Relaxed point defects in VTi2O4 (Imma)

Each is one defect in a periodic cell, named by the atoms that it adds and removes. Nearby atoms may have rearranged, and its site needn't be the most stable one. Unless it was free, the lattice is the bulk crystal's, which may come from another functional.

One V vacancy (O48Ti24V11, net moment 7 μB), relaxed in r2SCAN+U:
83
Lattice="0 6.0704 8.3233 0 -12.1444 0.0031 9.1459 -3.0352 -4.1617" pbc="T T T"
O 6.066 -11.93 -2.176
O 6.088 -9.255 -2.17
Ti 7.736 -4.447 -2.179
O 6.18 -3.202 -2.161
Ti 7.608 -10.662 -2.1
O 6.129 -5.847 -2.128
Ti 4.607 -4.557 -2.057
O 9.145 -12.03 -1.988
O 9.124 -5.886 -1.992
O 9.128 -3.163 -1.867
O 7.64 -10.626 -0.058
O 1.636 -10.545 -0.111
Ti 3.074 -9.076 -0.062
O 7.647 -4.563 -0.118
V 6.094 -12.142 0.004
O 4.546 -10.619 -0.049
V 0 -9.132 0.045
V 6.1 -9.111 -0.015
O 1.547 -7.603 0.016
O 4.569 -7.58 0.015
V 0.002 -6.072 0.002
Ti 3.053 -6.073 0.001
V 6.115 -6.076 0.003
O 4.574 -4.571 -0.013
O 1.548 -4.541 -0.015
V 6.101 -3.034 0.028
O 4.551 -1.521 0.05
Ti 3.065 -0.002 0.008
O 7.655 -7.586 0.116
Ti 3.08 -3.068 0.066
O 1.646 -1.605 0.1
O 7.637 -1.514 0.065
O 3.076 -8.899 1.982
O 3.058 -6.222 1.987
O 3.032 -2.816 2.032
Ti 1.418 -1.423 1.983
O 2.982 -0.147 1.992
Ti 1.538 -7.628 2.06
Ti 4.605 -7.592 2.062
O 0.001 -6.3 2.122
O 6.115 -6.291 2.134
Ti 4.543 -1.516 2.103
Ti 7.61 -1.481 2.105
O 6.163 -8.963 2.173
Ti 7.727 -7.683 2.182
O 6.09 -2.887 2.178
O 6.072 -0.21 2.182
O 1.495 -1.522 4.046
O 1.512 -7.595 4.1
O 4.597 -7.587 4.116
O 7.502 -7.502 4.065
Ti 0.004 -6.078 4.106
V 3.048 -6.075 4.137
Ti 6.068 -6.04 4.099
O 7.602 -1.506 4.148
Ti 6.084 -9.107 4.157
O 7.601 -4.568 4.18
O 4.574 -4.537 4.179
Ti 0.002 -3.037 4.163
V 3.034 -3.032 4.162
Ti 6.096 -3.036 4.164
O 4.58 -1.528 4.15
Ti -0.001 0.005 4.221
V 3.049 0.003 4.181
Ti 6.075 -0.032 4.228
O 1.509 1.518 4.223
O 4.602 1.51 4.215
Ti 0.001 3.036 4.162
V 3.054 3.033 4.16
O 1.503 -4.546 4.283
O 7.513 1.435 4.275
O 0.025 -5.944 6.032
Ti 4.543 -4.551 6.223
O 0.03 -3.223 6.157
O 0.002 0.227 6.205
O 0.004 2.922 6.153
O 2.969 -5.906 6.326
Ti 1.414 -4.663 6.343
O 3.019 -3.261 6.293
O 3.061 0.147 6.336
Ti 1.541 1.553 6.265
O 3.082 2.822 6.341
V 0.003 3.059 8.282
